Relaxed crystal structures

Au2Ga2SiO4 (P-3m1), relaxed in r2SCAN:
{"group": "P-3m1", "cell": {"a": 2.888, "c": 15.967}, "sites": [["Au", "2d", "1/3", "2/3", 0.4202], ["Ga", "2d", "1/3", "2/3", 0.7159], ["Si", "1a", 0, 0, 0], ["O", "2c", 0, 0, 0.2329], ["O", "2d", "1/3", "2/3", 0.0528]]}

Au2Ga2SiO4 (R-3), relaxed in r2SCAN:
{"group": "R-3", "cell": {"a": 5.359, "c": 36.434}, "sites": [["Au", "3b", 0, 0, 0.5], ["Au", "9d", 0.5, 0, 0.5], ["Ga", "6c", 0, 0, 0.0933], ["Ga", "6c", 0, 0, 0.2882], ["Si", "6c", 0, 0, 0.3805], ["O", "6c", 0, 0, 0.3371], ["O", "18f", 0.3867, 0.4087, 0.0632]]}

Au2Ga2SiO4 (P-4), relaxed in r2SCAN:
{"group": "P-4", "cell": {"a": 4.029, "c": 7.972}, "sites": [["Si", "1a", 0, 0, 0], ["O", "4h", 0.2267, 0.2224, 0.1275], ["Ga", "2g", 0.5, 0, 0.2646], ["Au", "1b", 0, 0, 0.5], ["Au", "1d", 0.5, 0.5, 0.5]]}

Au2Ga2SiO4 (Cm), no spin, relaxed in r2SCAN:
{"group": "Cm", "cell": {"a": 5.226, "b": 13.792, "c": 4.809, "beta": 122.76}, "sites": [["Au", "4b", 0, 0.2371, 0], ["Ga", "4b", 0.0781, 0.393, 0.7965], ["Si", "2a", 0.2336, 0, 0.1183], ["O", "2a", 0.3973, 0, 0.9065], ["O", "2a", 0.8607, 0, 0.862], ["O", "4b", 0.3303, 0.0972, 0.3404]]}

Au2Ga2SiO4 (P3), relaxed in r2SCAN:
{"group": "P3", "cell": {"a": 4.976, "c": 35.928}, "sites": [["O", "3d", 0.3608, 0.3287, 0], ["Ga", "1a", 0, 0, 0.0238], ["Ga", "1c", "2/3", "1/3", 0.0408], ["O", "3d", 0.3019, -0.0019, 0.0627], ["Ga", "1b", "1/3", "2/3", 0.0858], ["Ga", "1a", 0, 0, 0.1031], ["O", "3d", 0.0226, 0.6571, 0.125], ["Ga", "1c", "2/3", "1/3", 0.1524], ["Ga", "1b", "1/3", "2/3", 0.1629], ["O", "3d", -0.0108, 0.3085, 0.1857], ["Si", "1a", 0, 0, 0.2011], ["O", "1a", 0, 0, 0.2453], ["Si", "1a", 0, 0, 0.2903], ["O", "3d", 0.2647, 0.3345, 0.3047], ["Si", "1b", "1/3", "2/3", 0.3205], ["O", "1b", "1/3", "2/3", 0.3648], ["Si", "1b", "1/3", "2/3", 0.4098], ["O", "3d", 0.4028, 0.0011, 0.4242], ["Si", "1c", "2/3", "1/3", 0.44], ["O", "1c", "2/3", "1/3", 0.4843], ["Si", "1c", "2/3", "1/3", 0.5294], ["O", "3d", 0.975, 0.638, 0.5445], ["Ga", "1a", 0, 0, 0.5566], ["Au", "1a", 0, 0, 0.627], ["Au", "1c", "2/3", "1/3", 0.6321], ["Ga", "1b", "1/3", "2/3", 0.6072], ["Au", "3d", 0.3329, 0.0001, 0.6971], ["Au", "1a", 0, 0, 0.7654], ["Au", "1b", "1/3", "2/3", 0.763], ["Ga", "1c", "2/3", "1/3", 0.7634], ["Au", "3d", 0.6602, -0.0033, 0.8312], ["Ga", "1a", 0, 0, 0.8912], ["Au", "1b", "1/3", "2/3", 0.9081], ["Au", "1c", "2/3", "1/3", 0.8958], ["Ga", "1c", "2/3", "1/3", 0.9624], ["Ga", "1b", "1/3", "2/3", 0.9761]]}

Au2Ga2SiO4 (P1), relaxed in r2SCAN:
{"group": "P1", "cell": {"a": 4.941, "b": 4.979, "c": 42.349, "alpha": 93.48, "beta": 87.24, "gamma": 120.32}, "sites": [["O", "1a", 0.361, 0.329, 0], ["O", "1a", 0.6774, 0.0309, 0.0001], ["O", "1a", 0.9685, 0.635, 0.0024], ["Ga", "1a", -0.0002, 0.0085, 0.0212], ["Ga", "1a", 0.6697, 0.3539, 0.0347], ["O", "1a", 0.302, 1.0278, 0.0542], ["O", "1a", -0.0038, 0.3281, 0.0545], ["O", "1a", 0.6892, 0.7222, 0.0544], ["Ga", "1a", 0.3237, 0.702, 0.0743], ["Ga", "1a", -0.0102, 0.0419, 0.0884], ["O", "1a", 0.0155, 0.7154, 0.1074], ["O", "1a", 0.32, 0.414, 0.1077], ["O", "1a", 0.6212, 1.0198, 0.1077], ["Ga", "1a", 0.648, 0.3907, 0.1272], ["Ga", "1a", 0.3146, 0.7322, 0.1416], ["O", "1a", 0.9448, 0.3976, 0.1607], ["O", "1a", 0.6524, 0.7163, 0.1607], ["O", "1a", 0.3317, 0.1039, 0.1607], ["Ga", "1a", -0.0291, 0.0824, 0.1839], ["Ga", "1a", 0.6376, 0.4192, 0.1928], ["O", "1a", 0.6212, 1.07, 0.2123], ["O", "1a", -0.0098, 0.7712, 0.2127], ["O", "1a", 0.2886, 0.4404, 0.2125], ["Si", "1a", 0.2979, 0.7652, 0.2254], ["O", "1a", 0.299, 0.7826, 0.2632], ["Si", "1a", 0.186, 0.7732, 0.2997], ["O", "1a", 0.2341, 0.106, 0.3122], ["O", "1a", 0.8168, 0.523, 0.3022], ["O", "1a", 0.3944, 0.6893, 0.3207], ["Si", "1a", 0.5114, 0.4434, 0.3244], ["O", "1a", 0.5918, 0.4434, 0.3605], ["Si", "1a", 0.5919, 0.5453, 0.3975], ["O", "1a", 0.8458, 0.9102, 0.402], ["O", "1a", 0.256, 0.4978, 0.4091], ["O", "1a", 0.6687, 0.3292, 0.4178], ["Si", "1a", 0.9247, 0.2252, 0.4225], ["O", "1a", -0.057, 0.175, 0.4592], ["Si", "1a", 0.8294, 0.1639, 0.4957], ["O", "1a", 0.8776, 0.4953, 0.5089], ["O", "1a", 0.4602, 0.9117, 0.498], ["O", "1a", 0.0386, 1.0792, 0.5165], ["Si", "1a", 0.1575, 0.8344, 0.5207], ["O", "1a", 0.2431, 0.8452, 0.557], ["Ga", "1a", 0.2299, 1.0483, 0.5929], ["Au", "1a", 0.8058, 0.1505, 0.6141], ["Au", "1a", 0.6085, 0.5563, 0.624], ["Ga", "1a", 0.4622, 0.1862, 0.6693], ["Au", "1a", 0.1677, 0.5832, 0.6692], ["Au", "1a", 0.8539, 0.9351, 0.681], ["Au", "1a", 0.0702, 0.0673, 0.7445], ["Au", "1a", 0.4028, 0.7291, 0.7336], ["Au", "1a", 0.7331, 0.3883, 0.7233], ["Au", "1a", 0.8521, 0.191, 0.8044], ["Ga", "1a", 0.1545, 0.7686, 0.7884], ["Au", "1a", 0.531, 0.5184, 0.7894], ["Au", "1a", 0.3161, 0.1013, 0.8404], ["Au", "1a", -0.0068, 0.4744, 0.8681], ["Au", "1a", 0.6337, 0.7665, 0.8556], ["Ga", "1a", 0.0478, 0.0713, 0.8974], ["Au", "1a", 0.2602, 0.8142, 0.9305], ["Au", "1a", 0.5968, 0.5096, 0.9173], ["Ga", "1a", 0.6607, 0.298, 0.9663], ["Ga", "1a", 0.334, 0.6544, 0.9816]]}

Au2Ga2SiO4 (P1), relaxed in r2SCAN:
{"group": "P1", "cell": {"a": 5.011, "b": 4.961, "c": 47.682, "alpha": 90.07, "beta": 89.74, "gamma": 119.29}, "sites": [["O", "1a", 0.361, 0.329, 0], ["O", "1a", 0.6795, 0.0326, 0.0009], ["O", "1a", 0.9691, 0.6323, 0.002], ["Ga", "1a", 0.008, 0.0003, 0.0187], ["Ga", "1a", 0.6756, 0.336, 0.031], ["O", "1a", 0.3111, 1.0035, 0.0476], ["O", "1a", 0.0072, 0.3049, 0.0483], ["O", "1a", 0.6995, 0.6976, 0.0481], ["Ga", "1a", 0.339, 0.6695, 0.0654], ["Ga", "1a", 0.0018, 0.0048, 0.0782], ["O", "1a", 0.032, 0.6695, 0.0948], ["O", "1a", 0.3363, 0.3663, 0.095], ["O", "1a", 0.6375, 0.9739, 0.0948], ["Ga", "1a", 0.6699, 0.3379, 0.1122], ["Ga", "1a", 0.3305, 0.6674, 0.1248], ["O", "1a", 0.9677, 0.333, 0.1418], ["O", "1a", 0.6674, 0.6436, 0.1418], ["O", "1a", 0.3556, 0.0273, 0.1421], ["Ga", "1a", -0.003, 0.0023, 0.1613], ["Ga", "1a", 0.6589, 0.3349, 0.1706], ["O", "1a", 0.6882, 0.0092, 0.1891], ["O", "1a", -0.0213, 0.6841, 0.1895], ["O", "1a", 0.3054, 0.3075, 0.1881], ["Ga", "1a", 0.323, 0.6679, 0.1999], ["Ga", "1a", 0.9565, 0.99, 0.2276], ["O", "1a", 0.3888, 0.6908, 0.2378], ["Si", "1a", 0.303, 0.6816, 0.2705], ["O", "1a", 0.3713, 0.0163, 0.2817], ["O", "1a", 0.9417, 0.4432, 0.2747], ["O", "1a", 0.5142, 0.5879, 0.2891], ["Si", "1a", 0.6357, 0.344, 0.2933], ["O", "1a", 0.7079, 0.3238, 0.3256], ["Si", "1a", 0.7094, 0.421, 0.358], ["O", "1a", 0.9454, 0.7852, 0.3609], ["O", "1a", 0.3747, 0.3562, 0.3676], ["O", "1a", 0.8082, 0.2167, 0.3771], ["Si", "1a", 1.0498, 0.0913, 0.3797], ["O", "1a", 0.0773, 0.0143, 0.4118], ["Si", "1a", 0.9963, 0.0256, 0.4446], ["O", "1a", 1.0637, 0.3669, 0.4532], ["O", "1a", 0.638, 0.788, 0.4491], ["O", "1a", 0.211, 0.938, 0.4631], ["Si", "1a", 0.3255, 0.6868, 0.4665], ["O", "1a", 0.378, 0.645, 0.4989], ["Si", "1a", 0.3825, 0.7509, 0.5311], ["O", "1a", 0.6135, 0.1175, 0.5331], ["O", "1a", 1.0484, 0.6851, 0.541], ["O", "1a", 0.4858, 0.5534, 0.5507], ["Si", "1a", 0.7221, 0.4191, 0.5529], ["O", "1a", 0.7513, 0.3368, 0.5848], ["Ga", "1a", 0.5546, 0.2122, 0.6178], ["Au", "1a", 0.3613, 0.6285, 0.627], ["Au", "1a", 0.008, -0.0058, 0.6345], ["Au", "1a", 0.8574, 0.4284, 0.6632], ["Au", "1a", 0.6009, 0.7975, 0.6807], ["Ga", "1a", 0.362, 0.443, 0.7222], ["Au", "1a", 0.1392, 0.8685, 0.708], ["Au", "1a", 0.7591, 0.2285, 0.7232], ["Au", "1a", 0.7982, 0.7469, 0.7599], ["Au", "1a", 0.4568, 1.0787, 0.7786], ["Au", "1a", 0.1239, 0.4075, 0.7715], ["Ga", "1a", 0.1111, 0.8884, 0.8215], ["Au", "1a", 0.5296, 0.6492, 0.8167], ["Au", "1a", 0.8802, 0.2973, 0.8277], ["Au", "1a", 0.378, 0.2394, 0.863], ["Au", "1a", 0.669, 0.8866, 0.876], ["Au", "1a", 1.0336, 0.5804, 0.8828], ["Ga", "1a", 0.0934, 0.1727, 0.9118], ["Au", "1a", 0.6492, 0.5848, 0.9277], ["Au", "1a", 0.2838, 0.8496, 0.938], ["Ga", "1a", 0.651, 0.3087, 0.9706], ["Ga", "1a", 0.334, 0.6687, 0.9844]]}

Au2Ga2SiO4 (P1), relaxed in r2SCAN:
{"group": "P1", "cell": {"a": 4.915, "b": 4.923, "c": 48.615, "alpha": 90.15, "beta": 89.57, "gamma": 119.59}, "sites": [["O", "1a", 0.361, 0.329, 0], ["O", "1a", 0.6551, 0.0099, 0], ["O", "1a", 0.9743, 0.6225, 0], ["Ga", "1a", -0.0041, -0.0134, 0.0169], ["Ga", "1a", 0.6601, 0.3204, 0.0293], ["O", "1a", 0.2961, -0.0123, 0.0463], ["O", "1a", 0.9916, 0.2893, 0.0464], ["O", "1a", 0.6905, 0.6837, 0.0463], ["Ga", "1a", 0.3244, 0.6526, 0.0633], ["Ga", "1a", 0.9904, -0.0122, 0.0756], ["O", "1a", 0.0188, 0.6528, 0.0927], ["O", "1a", 0.323, 0.351, 0.0926], ["O", "1a", 0.6244, -0.0433, 0.0926], ["Ga", "1a", 0.6548, 0.32, 0.1096], ["Ga", "1a", 0.319, 0.6538, 0.1219], ["O", "1a", 0.9539, 0.3116, 0.139], ["O", "1a", 0.6596, 0.6304, 0.139], ["O", "1a", 0.3407, 0.0178, 0.139], ["Ga", "1a", 0.9828, -0.0144, 0.159], ["Ga", "1a", 0.6492, 0.3202, 0.1667], ["O", "1a", 0.636, -0.037, 0.1841], ["O", "1a", 1.0035, 0.6645, 0.1842], ["O", "1a", 0.3036, 0.3316, 0.1843], ["Si", "1a", 0.3145, 0.6538, 0.1952], ["O", "1a", 0.3188, 0.6558, 0.2282], ["Si", "1a", 0.2121, 0.6431, 0.2597], ["O", "1a", 0.2597, -0.0246, 0.2699], ["O", "1a", 0.8456, 0.391, 0.2627], ["O", "1a", 0.4263, 0.5575, 0.2789], ["Si", "1a", 0.5391, 0.3016, 0.2812], ["O", "1a", 0.6141, 0.2721, 0.3129], ["Si", "1a", 0.6168, 0.3674, 0.3446], ["O", "1a", 0.8711, 0.7312, 0.3484], ["O", "1a", 0.2821, 0.3188, 0.3547], ["O", "1a", 0.6964, 0.1461, 0.3635], ["Si", "1a", 0.956, 0.0386, 0.3663], ["O", "1a", 0.9861, -0.0301, 0.3982], ["Si", "1a", 0.8805, -0.0501, 0.4298], ["O", "1a", 0.9273, 0.2786, 0.4412], ["O", "1a", 0.5145, 0.6934, 0.4326], ["O", "1a", 0.0986, -0.1356, 0.4484], ["Si", "1a", 0.2113, 0.6082, 0.4517], ["O", "1a", 0.2921, 0.5946, 0.4836], ["Ga", "1a", 0.3314, -0.1631, 0.5125], ["Au", "1a", 0.9037, -0.0584, 0.5287], ["Au", "1a", 0.6501, 0.3125, 0.5426], ["Ga", "1a", 0.4624, -0.0153, 0.5872], ["Au", "1a", 0.1961, 0.3892, 0.5753], ["Au", "1a", 0.8376, 0.7222, 0.5878], ["Au", "1a", 0.2014, -0.069, 0.6366], ["Au", "1a", 0.525, 0.587, 0.6444], ["Au", "1a", 0.8595, 0.2577, 0.6276], ["Au", "1a", 0.9571, 0.0688, 0.6849], ["Ga", "1a", 0.2285, 0.698, 0.6846], ["Au", "1a", 0.6275, 0.3972, 0.6969], ["Au", "1a", 0.177, 0.1943, 0.7413], ["Au", "1a", 0.8621, 0.5454, 0.7514], ["Au", "1a", 0.5196, 0.8648, 0.7308], ["Ga", "1a", 0.125, -0.0513, 0.7921], ["Au", "1a", 0.3804, 0.5728, 0.7883], ["Au", "1a", 0.7276, 0.2135, 0.8015], ["Ga", "1a", 0.6744, 0.1996, 0.8543], ["Au", "1a", 0.2231, 0.6442, 0.8638], ["Au", "1a", 0.7648, 0.7362, 0.8351], ["Ga", "1a", 0.1431, 0.1152, 0.877], ["O", "1a", -0.0089, 0.9749, 0.9105], ["Si", "1a", -0.0001, 0.9861, 0.9435], ["O", "1a", 0.6784, 0.6769, 0.9548], ["O", "1a", 0.3114, 0.9762, 0.9547], ["O", "1a", 0.0113, 0.309, 0.9546], ["Ga", "1a", 0.6656, 0.32, 0.9723], ["Ga", "1a", 0.332, 0.6547, 0.9799]]}

Au2Ga2SiO4 (P-1), no spin, relaxed in r2SCAN:
{"group": "P-1", "cell": {"a": 4.741, "b": 4.739, "c": 14.128, "alpha": 87.45, "beta": 96.08, "gamma": 120.08}, "sites": [["Ga", "2i", 0.3334, 0.6665, 0], ["O", "2i", 0.3514, 0.0029, 0.0795], ["O", "2i", 0.0266, 0.3278, 0.0796], ["O", "2i", 0.7016, 0.6778, 0.0797], ["Si", "2i", 0.0404, 0.0044, 0.1202], ["O", "2i", 1.0814, 0.0092, 0.234], ["Ga", "2i", 0.0829, 0.0051, 0.3593], ["Au", "2i", 0.4505, 0.6765, 0.4044], ["Au", "2i", 0.7829, 0.3434, 0.4037]]}

Au2Ga2SiO4 (P21/c), relaxed in r2SCAN:
{"group": "P2_1/c", "cell": {"a": 36.168, "b": 5.765, "c": 5.07, "beta": 90.39}, "sites": [["Au", "4e", 0.0002, 0.127, 0.2541], ["Au", "4e", 0.0683, 0.13, 0.5971], ["Au", "4e", 0.0666, 0.6263, 0.5882], ["Au", "4e", 0.1374, 0.0124, 0.8862], ["Ga", "4e", 0.1299, 0.5364, 0.8829], ["Ga", "4e", 0.2033, 0.0864, 0.8313], ["Ga", "4e", 0.2516, 0.5904, 0.8325], ["Ga", "4e", 0.4737, 0.1394, 0.1276], ["Si", "4e", 0.3332, 0.0966, 0.3946], ["Si", "4e", 0.4133, 0.6043, 0.9715], ["O", "4e", 0.2202, 0.1314, 0.4845], ["O", "4e", 0.2362, 0.6279, 0.4866], ["O", "4e", 0.2971, 0.5583, 0.9509], ["O", "4e", 0.333, 0.1803, 0.0897], ["O", "4e", 0.3696, 0.5556, 0.9527], ["O", "4e", 0.423, 0.6815, 0.2728], ["O", "4e", 0.4375, 0.1196, 0.387], ["O", "4e", 0.4946, 0.1138, 0.7978]]}
